Relaxed point defects in Zn2SnO4 (P4122)

Each is one defect in a periodic cell, named by the atoms that it adds and removes. Nearby atoms may have rearranged, and its site needn't be the most stable one. Unless it was free, the lattice is the bulk crystal's, which may come from another functional.

O in place of one Sn atom (O65Sn15Zn32, charge -3, atomic moments summing to 0.9 μB), loosely relaxed in r2SCAN+rVV10:
112
Lattice="6.1153 6.1153 -8.5886 6.1153 -6.1153 -8.5886 -6.1153 6.1153 -8.5886" pbc="T T T"
Zn 4.71 6.137 -23.627
O 6.035 4.568 -23.534
O 4.544 3.228 -21.551
Zn 6.1 4.761 -21.453
O 4.549 6.086 -21.518
O 7.684 3.22 -21.379
O 2.958 4.607 -19.404
O 6.199 4.587 -19.389
O 6.199 1.57 -19.347
O 9.075 1.623 -19.271
Sn 7.554 3.076 -19.31
Sn 1.563 3.035 -19.215
O 2.912 7.719 -19.234
Zn 4.583 4.532 -18.232
Zn 5.935 1.409 -17.275
O 7.746 2.95 -17.274
O 1.563 9.026 -17.259
Sn 9.239 1.477 -17.204
O 1.424 3.021 -17.226
O 1.534 6.21 -17.225
Sn 3.056 7.537 -17.169
O 10.796 0.145 -17.132
O 2.829 0.154 -17.052
Zn 0.157 1.518 -17.127
O 4.74 2.985 -17.146
O 4.559 6.188 -17.133
Zn 1.538 4.557 -16.124
Zn 7.622 4.554 -16.111
Zn 1.534 10.513 -15.974
Zn 4.612 0.017 -15.155
Sn 4.606 2.988 -15.155
O 6.068 1.553 -15.093
O 9.329 1.6 -15.12
O -0.082 7.732 -15.081
O 3.162 7.675 -15.097
O 9.304 -1.517 -14.953
O -0.059 1.574 -15.045
Sn -1.419 3.081 -15.026
O 6.027 4.517 -14.985
O -0.072 4.601 -14.955
O 3.179 4.564 -14.968
Zn -1.393 6.15 -15.035
Zn 4.753 6.074 -15.048
Sn -1.488 9.219 -15.023
O 3.273 1.499 -14.923
O 6.057 -1.65 -14.794
Zn 1.614 1.554 -14
Zn 7.641 1.557 -13.998
Zn 1.53 7.692 -13.928
O -1.591 3.208 -12.967
O 4.565 3.228 -12.988
O -1.565 6.071 -12.966
O 4.495 -2.955 -12.926
Sn 3.073 -1.41 -12.851
Sn 9.149 -1.4 -12.896
O 4.575 -0.081 -12.876
Sn 3.076 4.688 -12.908
Zn 6.1 4.694 -12.931
Zn 0.005 4.772 -12.892
O 4.561 6.069 -12.944
O 7.686 -2.877 -12.763
Zn 6.124 -1.385 -12.818
O 1.557 -0.053 -12.817
O 7.688 -0.001 -12.801
O 1.579 3.209 -12.823
O 7.704 3.196 -12.801
O 1.581 6.071 -12.834
Zn 4.556 1.585 -11.879
Zn -1.572 1.571 -11.812
Zn -1.598 7.687 -11.784
O 0.058 4.56 -10.863
O -3.266 7.631 -10.893
O 6.222 -1.567 -10.781
O 2.934 -1.542 -10.791
Sn 1.424 3.081 -10.769
O -3.183 4.548 -10.831
O 2.95 4.542 -10.837
O 6.209 4.615 -10.787
O 6.195 -4.532 -10.657
Zn 1.385 0.025 -10.735
Zn 7.482 0.01 -10.732
O 0.051 1.579 -10.696
O 2.918 1.601 -10.658
O 6.155 1.598 -10.686
Sn 7.535 3.088 -10.739
Zn 1.389 6.133 -10.737
Zn 4.62 -1.525 -9.668
Zn -1.599 4.617 -9.669
Zn 4.573 4.644 -9.659
O 1.523 2.962 -8.696
O 1.719 6.209 -8.749
O 1.553 0.092 -8.636
Zn -0.013 1.41 -8.592
Zn 6.098 1.414 -8.592
Sn 3.034 1.482 -8.588
O -4.641 5.986 -8.607
O 4.546 -3.126 -8.491
O 4.538 0.106 -8.536
O -1.595 2.895 -8.476
O 4.527 2.968 -8.512
O -0.83 5.725 -8.383
Zn 1.096 4.735 -7.714
O -0.068 1.537 -6.483
O 3.167 1.601 -6.524
O 3.187 -1.559 -6.379
Sn -1.445 3.03 -6.394
O -2.95 4.484 -6.313
Zn 1.532 1.625 -5.316
Sn 3.049 -1.407 -4.318
O 1.523 -0.086 -4.337
Zn -1.495 1.549 -3.197
Zn 1.448 0.107 -2.239

O in place of one Sn atom (O65Sn15Zn32, charge +1, atomic moments summing to 2.7 μB), loosely relaxed in r2SCAN+rVV10:
112
Lattice="6.1153 6.1153 -8.5886 6.1153 -6.1153 -8.5886 -6.1153 6.1153 -8.5886" pbc="T T T"
O 6.062 4.576 -23.582
Zn 4.729 6.129 -23.624
O 4.551 3.219 -21.565
Zn 6.112 4.749 -21.468
O 4.558 6.073 -21.547
O 7.685 3.19 -21.379
Zn 4.554 7.662 -20.397
O 2.956 4.559 -19.404
O 6.181 4.565 -19.389
Sn 1.523 3.052 -19.254
Sn 7.541 3.06 -19.32
O 6.139 1.555 -19.244
O 9.031 1.566 -19.239
O 2.915 7.695 -19.243
Zn 4.589 4.554 -18.235
O 7.683 2.933 -17.261
O 1.578 9.028 -17.27
O 7.594 0.118 -17.222
O 3.053 0.679 -17.177
Sn 9.164 1.44 -17.177
Zn 0.066 1.511 -17.165
Zn 6.033 1.506 -17.192
O 1.474 2.944 -17.222
O 1.544 6.174 -17.242
Sn 3.053 7.518 -17.176
O 10.74 0.12 -17.133
O 4.629 2.947 -17.132
O 4.562 6.174 -17.11
Zn 1.522 4.551 -16.119
Zn 7.629 4.577 -16.113
Zn 1.59 10.518 -15.988
O 6.015 1.544 -15.15
O -0.038 1.556 -15.114
O 9.304 1.568 -15.116
Sn 4.585 3.051 -15.1
O -0.055 7.701 -15.09
O 3.189 7.694 -15.109
O 5.999 -1.498 -14.992
O 9.302 -1.539 -14.971
Sn -1.438 3.063 -15.034
O 6.017 4.529 -14.988
O -0.074 4.565 -14.967
Zn -1.375 6.134 -15.036
Zn 4.75 6.12 -15.022
Sn -1.44 9.192 -15.036
O 3.2 -1.578 -14.894
Zn 4.669 0.05 -14.917
O 3.265 1.498 -14.862
O 3.152 4.56 -14.949
Zn 1.557 1.55 -13.951
Zn 7.628 1.549 -13.992
Zn 1.551 7.664 -13.955
O -1.581 3.188 -12.974
O 4.557 3.231 -12.971
O -1.575 6.046 -12.957
O 4.556 -2.929 -12.94
Sn 9.172 -1.413 -12.892
O 4.588 -0.085 -12.861
Zn -0.005 4.747 -12.888
Sn 3.052 4.704 -12.874
Zn 6.09 4.686 -12.923
O 4.557 6.071 -12.927
O 7.667 -2.885 -12.795
Sn 3.065 -1.443 -12.828
Zn 6.132 -1.428 -12.842
O 1.564 -0.067 -12.81
O 7.667 -0.046 -12.836
O 1.556 3.218 -12.79
O 7.664 3.185 -12.825
O 1.549 6.072 -12.809
Zn 4.549 1.59 -11.814
Zn -1.57 7.666 -11.82
O -3.211 4.538 -10.872
O -3.276 7.61 -10.903
O 2.925 -1.576 -10.782
O 6.204 -1.589 -10.776
Sn 7.534 3.056 -10.755
O 0.042 4.573 -10.774
O 2.915 4.575 -10.797
O 6.219 4.619 -10.772
Zn 1.366 0.018 -10.73
Zn 7.471 0.002 -10.743
O 0.045 1.584 -10.675
O 2.912 1.588 -10.656
O 6.158 1.578 -10.683
Sn 1.43 3.073 -10.729
Zn 1.372 6.128 -10.731
O 6.207 -4.573 -10.615
Zn -1.601 4.403 -9.777
Zn 4.59 -1.541 -9.653
Zn 4.581 4.595 -9.66
O 1.561 2.945 -8.665
O -4.243 6.017 -8.66
O 1.554 0.077 -8.645
Zn -0.005 1.386 -8.585
Sn 3.052 1.45 -8.59
Zn 6.109 1.384 -8.592
O 4.534 -3.183 -8.504
O 4.549 0.076 -8.532
O -1.588 2.914 -8.496
O 4.543 2.945 -8.513
O -1.877 6.02 -8.517
Zn 1.518 4.594 -7.517
O -0.051 1.58 -6.493
O 3.195 1.589 -6.524
O 3.178 -1.575 -6.395
Sn -1.43 3.056 -6.422
Zn 1.56 1.592 -5.365
Sn 3.039 -1.444 -4.348
O 1.516 -0.084 -4.314
Zn -1.523 1.552 -3.183
Zn 1.437 0.049 -2.257

Zn in place of one O atom (O63Sn16Zn33, charge +2), loosely relaxed in r2SCAN+rVV10:
112
Lattice="6.1153 6.1153 -8.5886 6.1153 -6.1153 -8.5886 -6.1153 6.1153 -8.5886" pbc="T T T"
Zn 4.773 6.103 -23.614
O 4.554 3.198 -21.534
Sn 3.082 4.704 -21.462
Zn 6.13 4.747 -21.475
O 4.582 6.067 -21.52
O 7.693 3.199 -21.393
Zn 4.552 7.664 -20.392
Sn 7.528 3.014 -19.356
O 2.935 4.551 -19.4
O 6.206 4.57 -19.361
O 6.161 1.532 -19.266
O 9.046 1.545 -19.256
O 2.911 1.528 -19.218
O 2.909 7.71 -19.248
Zn 4.576 4.603 -18.254
O 1.564 2.93 -17.259
O 7.723 2.869 -17.299
O 1.546 9.064 -17.265
Zn 0.032 1.386 -17.163
Zn 6.122 1.351 -17.169
Sn 9.199 1.377 -17.19
O 1.522 6.189 -17.24
Sn 3.002 7.581 -17.187
O 1.615 0.102 -17.122
O 4.557 0.072 -17.092
O 10.721 0.054 -17.126
Sn 3.107 1.5 -17.105
O 4.589 2.964 -17.129
O 4.501 6.197 -17.064
Zn 1.54 4.572 -16.112
Zn 6.714 5.449 -15.204
O 0.001 1.539 -15.084
O 6.118 1.599 -15.098
O 9.361 1.552 -15.12
O 3.318 1.703 -15.069
Sn 4.904 3.256 -15.077
O -0.075 7.655 -15.095
O 3.111 7.772 -15.108
O 6.066 -1.56 -14.962
Zn 4.754 0.086 -14.978
Sn -1.359 3.016 -14.986
Zn -1.35 6.104 -14.998
Sn -1.424 9.173 -15.008
O -0.047 10.655 -14.965
O 9.32 -1.57 -14.945
O 3.212 -1.533 -14.93
O -0.033 4.55 -14.939
O 3.152 4.572 -14.933
Zn 4.347 6.22 -14.94
Zn 1.653 1.558 -13.987
Zn 7.717 1.555 -13.973
Zn 1.493 7.655 -13.914
O 4.552 -2.925 -12.96
Sn 3.076 -1.433 -12.865
Zn 6.138 -1.355 -12.897
O 4.564 -0.056 -12.901
O -1.601 3.192 -12.935
O 4.573 3.241 -12.941
Sn 2.997 4.626 -12.871
O -1.642 6.059 -12.925
O 4.48 6.051 -12.916
O 7.704 -2.9 -12.794
O 1.587 -0.055 -12.849
O 7.7 -0.04 -12.826
O 1.54 3.153 -12.766
O 7.629 3.208 -12.797
Zn -0.057 4.753 -12.838
O 1.527 6.035 -12.805
Zn 5.979 4.751 -12.653
Zn 4.531 1.567 -11.809
Zn -1.569 7.672 -11.792
O -3.267 4.607 -10.853
O 2.907 -1.569 -10.762
O 6.223 -1.572 -10.826
Zn 1.359 0.014 -10.805
O 0.019 4.54 -10.772
O 2.9 4.498 -10.793
O 6.219 -4.597 -10.703
Sn 7.584 -3.073 -10.737
Zn 7.502 0.008 -10.748
O 6.137 1.557 -10.664
Sn 1.388 3.042 -10.707
Sn 7.517 3.045 -10.734
O 6.181 4.589 -10.701
Zn 1.364 6.091 -10.723
O 0.036 1.524 -10.643
O 2.86 1.513 -10.604
Zn -4.698 6.086 -10.535
Zn 4.665 -1.555 -9.748
Zn -1.598 4.61 -9.654
Zn 4.522 4.54 -9.621
Zn -0.093 1.431 -8.617
Zn 6.061 1.359 -8.594
O 1.508 2.888 -8.634
O 1.573 6.145 -8.648
O 4.496 -3.143 -8.496
O 4.441 -0.009 -8.52
Sn 3.012 1.452 -8.544
O -1.603 2.941 -8.503
O 4.521 2.894 -8.496
O 1.51 0.007 -8.354
Zn 2.5 -1.66 -8.143
Zn -4.543 4.564 -7.48
Zn 1.557 4.567 -7.494
O -0.125 1.472 -6.478
O 3.19 1.591 -6.497
O 3.281 -1.611 -6.384
Sn -1.443 3.097 -6.442
Zn 1.561 1.68 -5.366
O 1.411 -0.208 -4.739
Sn 3.007 -1.453 -4.337
Zn -1.546 1.562 -3.202

Zn in place of one O atom (O63Sn16Zn33, charge +4), loosely relaxed in r2SCAN+rVV10:
112
Lattice="6.1153 6.1153 -8.5886 6.1153 -6.1153 -8.5886 -6.1153 6.1153 -8.5886" pbc="T T T"
O 6.045 4.549 -23.552
Zn 4.723 6.099 -23.617
O 4.519 3.197 -21.535
Zn 6.117 4.724 -21.479
O 4.595 6.085 -21.528
O 7.692 3.199 -21.41
Sn 3.092 4.749 -21.429
Zn 4.555 7.667 -20.391
Sn 7.503 2.993 -19.386
O 6.187 4.547 -19.36
O 2.957 4.558 -19.36
O 6.12 1.526 -19.271
O 9.021 1.524 -19.272
O 2.883 1.524 -19.248
O 2.928 7.711 -19.228
Zn 4.595 4.565 -18.214
O 7.653 2.853 -17.318
O 1.562 0.031 -17.164
Zn 0.018 1.345 -17.157
Sn 3.049 1.394 -17.177
Zn 6.104 1.397 -17.164
Sn 9.145 1.37 -17.201
O 1.56 2.895 -17.226
O 1.565 6.166 -17.209
Sn 3.049 7.55 -17.167
O 1.571 9.025 -17.234
O 4.566 0.059 -17.095
O 10.682 0.08 -17.125
Zn 0.001 7.476 -17.149
O 4.521 2.931 -17.02
O 4.576 6.158 -17.015
Zn 1.523 4.552 -16.109
Zn 1.554 10.642 -16.048
O 3.114 1.485 -15.091
O -0.084 1.556 -15.121
O 6.045 1.646 -15.053
O 9.295 1.577 -15.131
O -0.092 7.667 -15.085
O 3.171 7.711 -15.09
Zn 4.759 -0.051 -15.04
Sn 4.509 2.92 -14.968
Sn -1.438 3.034 -15.012
O -0.073 4.537 -14.965
Zn -1.346 6.115 -15.004
Zn 4.508 6.206 -14.965
Sn -1.442 9.181 -14.999
O 3.218 -1.577 -14.937
O 9.298 -1.576 -14.923
O 3.248 4.548 -14.93
Zn 1.511 7.675 -13.95
Zn 1.473 1.515 -13.94
Zn 7.686 1.589 -13.948
O -1.618 3.188 -12.963
O 4.584 3.238 -12.957
O 4.56 6.034 -12.959
O 4.563 -2.926 -12.949
Sn 3.072 -1.437 -12.873
Zn 6.144 -1.31 -12.883
O 4.559 -0.046 -12.938
Sn -3.075 4.659 -12.857
Zn -0.032 4.747 -12.88
O -1.626 6.054 -12.945
O 1.565 -0.083 -12.835
O 7.705 0.001 -12.811
O 1.577 3.178 -12.81
O 7.601 3.256 -12.787
Sn 3.012 4.694 -12.84
O 1.532 6.056 -12.833
O 7.687 -2.804 -12.729
Zn 6.026 4.727 -12.662
Zn 4.562 1.525 -11.777
Zn -1.583 7.669 -11.817
O 2.898 -1.574 -10.76
O 6.244 -1.528 -10.815
Zn 1.341 -0.005 -10.812
O 0.012 4.524 -10.812
O 2.907 4.516 -10.795
O -3.262 4.606 -10.814
O 6.196 -4.559 -10.678
Sn 7.579 -3.04 -10.689
Zn 7.536 0.028 -10.73
O 0.051 1.525 -10.664
O 2.88 1.529 -10.657
Sn 1.396 3.046 -10.749
Sn 7.528 3.049 -10.693
O 6.168 4.578 -10.707
Zn 1.311 6.088 -10.719
O 6.153 1.559 -10.642
Zn 4.687 -1.488 -9.792
Zn -1.569 4.575 -9.649
Zn 4.524 4.564 -9.613
O 1.53 2.888 -8.671
Zn -0.061 1.429 -8.641
Sn 3.073 1.501 -8.618
O 1.521 6.142 -8.642
O 4.351 -3.044 -8.498
O 1.594 -0.001 -8.461
O 4.473 0.023 -8.523
O -1.569 2.916 -8.489
O 4.544 2.925 -8.485
Zn 2.613 -1.717 -8.332
Zn 1.564 4.555 -7.507
Zn 1.436 -0.207 -6.569
O -0.039 1.467 -6.472
O 3.119 1.567 -6.523
O 3.143 -1.543 -6.381
Sn -1.431 3.06 -6.424
O -0.031 4.519 -6.365
Zn 1.555 1.863 -5.285
O 1.442 -0.139 -4.641
Zn -1.553 1.569 -3.195
Zn 1.36 -0.018 -1.992

Zn in place of one O atom (O63Sn16Zn33, charge +3, atomic moments summing to 0.6 μB), loosely relaxed in r2SCAN+rVV10:
112
Lattice="6.1153 6.1153 -8.5886 6.1153 -6.1153 -8.5886 -6.1153 6.1153 -8.5886" pbc="T T T"
O 6.065 4.564 -23.559
Zn 4.746 6.117 -23.616
O 4.547 3.203 -21.537
Sn 3.091 4.725 -21.453
Zn 6.123 4.75 -21.479
O 4.586 6.084 -21.526
O 7.695 3.202 -21.406
Zn 4.552 7.668 -20.387
Sn 7.509 3.005 -19.377
O 2.952 4.55 -19.385
O 6.198 4.565 -19.369
O 6.133 1.532 -19.272
O 9.027 1.535 -19.267
O 2.893 1.524 -19.238
O 2.918 7.709 -19.23
Zn 4.592 4.58 -18.237
O 7.675 2.864 -17.314
O 1.59 0.064 -17.152
Zn 0.032 1.36 -17.158
Zn 6.115 1.373 -17.17
Sn 9.163 1.38 -17.198
O 1.561 2.912 -17.248
O 1.547 6.17 -17.223
Sn 3.031 7.555 -17.166
O 1.563 9.039 -17.242
O 4.563 0.066 -17.092
O 10.7 0.083 -17.13
Sn 3.078 1.442 -17.15
O 4.553 2.947 -17.078
O 4.546 6.169 -17.044
Zn 1.516 4.557 -16.106
O -0.049 1.572 -15.114
O 3.223 1.604 -15.085
O 6.079 1.616 -15.074
O 9.32 1.565 -15.126
O -0.073 7.665 -15.092
O 3.166 7.713 -15.09
Zn 4.752 0.01 -15.011
Sn -1.426 3.038 -15.005
Sn 4.685 3.079 -15.015
O -0.078 4.553 -14.956
Zn -1.37 6.126 -14.987
Zn 4.482 6.176 -14.97
Sn -1.416 9.19 -15.009
O 3.222 -1.563 -14.934
O 9.317 -1.566 -14.941
O 3.182 4.556 -14.929
Zn 1.56 1.549 -13.97
Zn 7.696 1.573 -13.954
Zn 1.514 7.664 -13.938
O 4.557 -2.926 -12.951
O -1.618 3.19 -12.952
Sn 3.074 -1.434 -12.87
Zn 6.146 -1.332 -12.898
O 1.579 -0.061 -12.851
O 4.562 -0.052 -12.915
O 4.554 3.226 -12.941
Zn -0.044 4.745 -12.862
O 4.524 6.036 -12.938
O -1.632 6.054 -12.928
O 7.701 -2.859 -12.774
O 7.708 -0.022 -12.82
O 1.548 3.173 -12.786
O 7.607 3.232 -12.785
Sn 2.998 4.667 -12.849
O 1.523 6.049 -12.818
Zn 5.998 4.709 -12.676
Zn 4.544 1.542 -11.78
Zn -1.58 7.674 -11.81
O 2.898 -1.565 -10.761
O 6.244 -1.545 -10.832
Zn 1.355 0.009 -10.813
O 0.009 4.53 -10.788
O 2.899 4.512 -10.789
O -3.262 4.603 -10.82
O 6.198 -4.568 -10.681
Sn 7.582 -3.058 -10.724
Zn 7.531 0.02 -10.741
O 0.043 1.524 -10.65
Sn 1.391 3.048 -10.724
Sn 7.521 3.05 -10.707
O 6.169 4.583 -10.71
Zn 1.326 6.09 -10.722
O 2.866 1.52 -10.621
O 6.149 1.555 -10.647
Zn 4.688 -1.499 -9.796
Zn -1.583 4.586 -9.638
Zn 4.522 4.559 -9.615
Zn -0.068 1.418 -8.624
Zn 6.093 1.352 -8.573
Sn 3.041 1.476 -8.566
O 1.521 2.887 -8.648
O 1.545 6.143 -8.646
O 4.371 -3.046 -8.496
O 4.455 0.006 -8.521
O -1.583 2.92 -8.49
O 4.537 2.912 -8.494
O 1.56 -0.006 -8.388
Zn 2.613 -1.689 -8.281
Zn -4.541 4.547 -7.473
Zn 1.561 4.562 -7.499
Zn 1.003 -0.51 -6.559
O -0.059 1.472 -6.475
O 3.189 1.589 -6.503
O 3.154 -1.572 -6.365
Sn -1.427 3.063 -6.427
O -0.043 4.537 -6.371
Zn 1.593 1.756 -5.335
O 1.434 -0.155 -4.641
Sn 3.021 -1.454 -4.284
Zn -1.552 1.561 -3.202
Zn 1.377 -0.02 -1.991

Zn in place of one Sn atom (O64Sn15Zn33, charge -2), loosely relaxed in r2SCAN+rVV10:
112
Lattice="6.1153 6.1153 -8.5886 6.1153 -6.1153 -8.5886 -6.1153 6.1153 -8.5886" pbc="T T T"
O 6.059 4.551 -23.558
Zn 4.748 6.12 -23.624
O 4.545 3.204 -21.555
Zn 6.117 4.751 -21.474
O 4.55 6.062 -21.526
O 7.688 3.197 -21.393
O 2.932 4.57 -19.405
O 6.18 4.566 -19.389
O 2.897 1.558 -19.29
O 6.185 1.562 -19.314
Sn 7.545 3.061 -19.326
O 9.038 1.576 -19.249
O 2.917 7.679 -19.245
Zn 4.565 4.517 -18.228
O 7.7 2.933 -17.27
O 1.568 9.016 -17.261
O 7.674 0.076 -17.245
Zn 3.06 1.374 -17.18
Zn 6.013 1.378 -17.218
Sn 9.174 1.441 -17.18
O 1.513 2.938 -17.245
O 1.556 6.173 -17.226
Sn 3.059 7.535 -17.178
O 4.582 0.021 -17.113
O 10.674 0.076 -17.112
Zn 0.105 1.379 -17.138
O 4.603 2.937 -17.113
O 4.56 6.172 -17.131
Zn 1.552 4.517 -16.129
Zn 7.644 4.549 -16.097
Zn 4.667 0.027 -15.102
O 3.218 1.558 -15.068
O 6.067 1.562 -15.085
O 9.311 1.576 -15.11
Sn 4.641 3.027 -15.09
O -0.061 7.678 -15.085
O 3.2 7.679 -15.112
O 6.055 -1.558 -14.967
O 9.301 -1.568 -14.954
O -0.069 1.563 -15.043
Sn -1.428 3.063 -15.031
O 6.043 4.543 -14.967
O -0.063 4.567 -14.967
O 3.184 4.569 -14.953
Zn -1.379 6.118 -15.026
Zn 4.744 6.1 -15.034
Sn -1.432 9.18 -15.025
Zn 1.605 1.559 -14
Zn 7.65 1.56 -13.973
Zn 1.559 7.672 -13.961
O 4.538 -2.925 -12.967
O -1.572 3.197 -12.964
O 4.549 3.213 -12.978
Sn 3.061 -1.427 -12.887
Zn 6.122 -1.377 -12.883
Sn 9.167 -1.43 -12.877
O 4.561 -0.068 -12.933
Sn 3.065 4.685 -12.892
Zn 6.111 4.736 -12.885
Zn -0.001 4.751 -12.882
O -1.564 6.064 -12.941
O 4.549 6.069 -12.937
O 7.682 -2.902 -12.792
O 1.565 -0.052 -12.828
O 7.684 -0.045 -12.832
O 1.571 3.204 -12.802
O 7.694 3.191 -12.802
O 1.567 6.062 -12.831
Zn 4.57 1.567 -11.852
Zn -1.557 1.557 -11.807
Zn -1.604 7.675 -11.767
O 2.927 -1.567 -10.817
O 6.187 -1.572 -10.802
O -3.177 4.51 -10.826
O 2.931 4.548 -10.815
O 0.059 4.551 -10.799
O 6.177 4.557 -10.801
O 6.165 -4.554 -10.684
Sn 7.59 -3.087 -10.679
Zn 1.381 0.002 -10.742
Zn 7.488 -0.016 -10.735
O 0.063 1.562 -10.684
O 2.928 1.576 -10.659
O 6.169 1.558 -10.688
Sn 1.434 3.064 -10.743
Sn 7.543 3.061 -10.739
Zn 1.369 6.119 -10.733
Zn 4.587 -1.566 -9.672
Zn 4.585 4.591 -9.656
Zn -1.558 4.599 -9.634
O 1.573 2.924 -8.674
O -4.579 6.137 -8.656
O 1.564 0.058 -8.642
Zn -0.002 1.371 -8.588
Sn 3.058 1.432 -8.59
Zn 6.118 1.371 -8.591
O 4.532 -3.182 -8.498
O 4.552 0.058 -8.537
O -1.565 2.901 -8.508
O 4.544 2.923 -8.506
Zn -4.555 4.599 -7.547
Zn 1.531 4.591 -7.524
O -0.052 1.558 -6.491
O 3.19 1.576 -6.522
O 3.188 -1.567 -6.362
Sn -1.426 3.061 -6.442
O -2.937 4.511 -6.354
Zn 1.547 1.567 -5.329
Sn 3.055 -1.428 -4.293
O 1.555 -0.067 -4.247
Zn -1.532 1.56 -3.209
Zn 1.447 0.026 -2.078

Zn in place of one Sn atom (O64Sn15Zn33, charge -1, atomic moments summing to 0.9 μB), loosely relaxed in r2SCAN+rVV10:
112
Lattice="6.1153 6.1153 -8.5886 6.1153 -6.1153 -8.5886 -6.1153 6.1153 -8.5886" pbc="T T T"
O 6.067 4.559 -23.572
Zn 4.747 6.12 -23.618
O 4.55 3.207 -21.56
Zn 6.117 4.752 -21.474
O 4.553 6.065 -21.528
O 7.688 3.198 -21.393
Zn 4.557 7.672 -20.394
O 2.931 4.563 -19.408
O 6.173 4.558 -19.381
O 2.902 1.558 -19.289
O 6.178 1.558 -19.291
Sn 7.543 3.056 -19.329
O 9.037 1.57 -19.243
O 2.915 7.682 -19.244
Zn 4.557 4.518 -18.234
O 7.683 2.916 -17.263
O 1.573 9.03 -17.261
O 1.596 0.061 -17.232
O 7.657 0.069 -17.23
Zn 0.071 1.389 -17.157
Zn 3.059 1.441 -17.179
Zn 6.048 1.386 -17.2
Sn 9.174 1.431 -17.18
O 1.553 2.907 -17.245
O 1.559 6.167 -17.228
Zn 0.004 7.483 -17.179
Sn 3.059 7.535 -17.179
O 4.525 0.06 -17.127
O 10.693 0.07 -17.127
O 4.559 2.904 -17.114
O 4.556 6.165 -17.129
Zn 1.557 4.518 -16.125
Zn 7.648 4.551 -16.095
Zn 4.657 0.031 -15.074
O -0.061 1.559 -15.067
O 3.213 1.557 -15.069
O 6.059 1.556 -15.095
O 9.311 1.57 -15.116
Sn 4.637 3.026 -15.064
O -0.055 7.679 -15.089
O 3.202 7.681 -15.113
O 9.312 -1.562 -14.958
O 6.039 -1.54 -14.985
Sn -1.427 3.057 -15.028
O 6.037 4.533 -14.978
O -0.057 4.559 -14.975
Zn -1.371 6.117 -15.03
Zn 4.744 6.101 -15.033
Sn -1.424 9.18 -15.03
O 3.185 4.562 -14.949
Zn 1.597 1.561 -13.99
Zn 7.649 1.56 -13.971
Zn 1.56 7.673 -13.963
O 4.543 -2.92 -12.965
O -1.572 3.197 -12.964
O 4.551 3.213 -12.962
Sn 3.061 -1.427 -12.879
Zn 6.121 -1.375 -12.884
Sn 9.17 -1.427 -12.882
O 4.561 -0.065 -12.924
Sn 3.062 4.688 -12.887
Zn 6.112 4.737 -12.885
Zn -0.001 4.752 -12.882
O -1.562 6.062 -12.943
O 4.552 6.068 -12.934
O 7.681 -2.901 -12.807
O 1.562 -0.053 -12.825
O 7.681 -0.046 -12.834
O 1.567 3.207 -12.796
O 7.688 3.195 -12.804
O 1.564 6.065 -12.829
Zn 4.563 1.563 -11.829
Zn -1.596 7.676 -11.778
O 2.922 -1.574 -10.811
O 6.193 -1.581 -10.792
O -3.182 4.524 -10.827
O 0.052 4.558 -10.786
O 2.921 4.552 -10.81
O 6.194 4.577 -10.781
O 6.173 -4.559 -10.674
Sn 7.593 -3.088 -10.705
Zn 1.373 0.001 -10.737
Zn 7.487 -0.014 -10.736
O 0.056 1.562 -10.679
O 2.919 1.575 -10.655
O 6.171 1.561 -10.683
Sn 1.427 3.063 -10.737
Sn 7.545 3.061 -10.742
Zn 1.37 6.12 -10.739
Zn 4.583 -1.564 -9.673
Zn 4.576 4.568 -9.669
Zn -1.568 4.592 -9.646
O 1.571 2.92 -8.67
O 1.562 0.053 -8.64
Zn -0.004 1.367 -8.589
Sn 3.058 1.427 -8.59
O 4.547 -3.198 -8.505
O 4.554 0.053 -8.539
O -1.571 2.913 -8.508
O 4.545 2.92 -8.509
Zn -4.543 4.592 -7.534
Zn 1.54 4.568 -7.511
O -0.054 1.56 -6.496
O 3.198 1.576 -6.525
O 3.193 -1.574 -6.369
Sn -1.427 3.059 -6.439
O -2.931 4.523 -6.353
Zn 1.554 1.565 -5.351
Sn 3.055 -1.428 -4.3
O 1.555 -0.066 -4.257
Zn -1.531 1.56 -3.21
Zn 1.459 0.032 -2.111
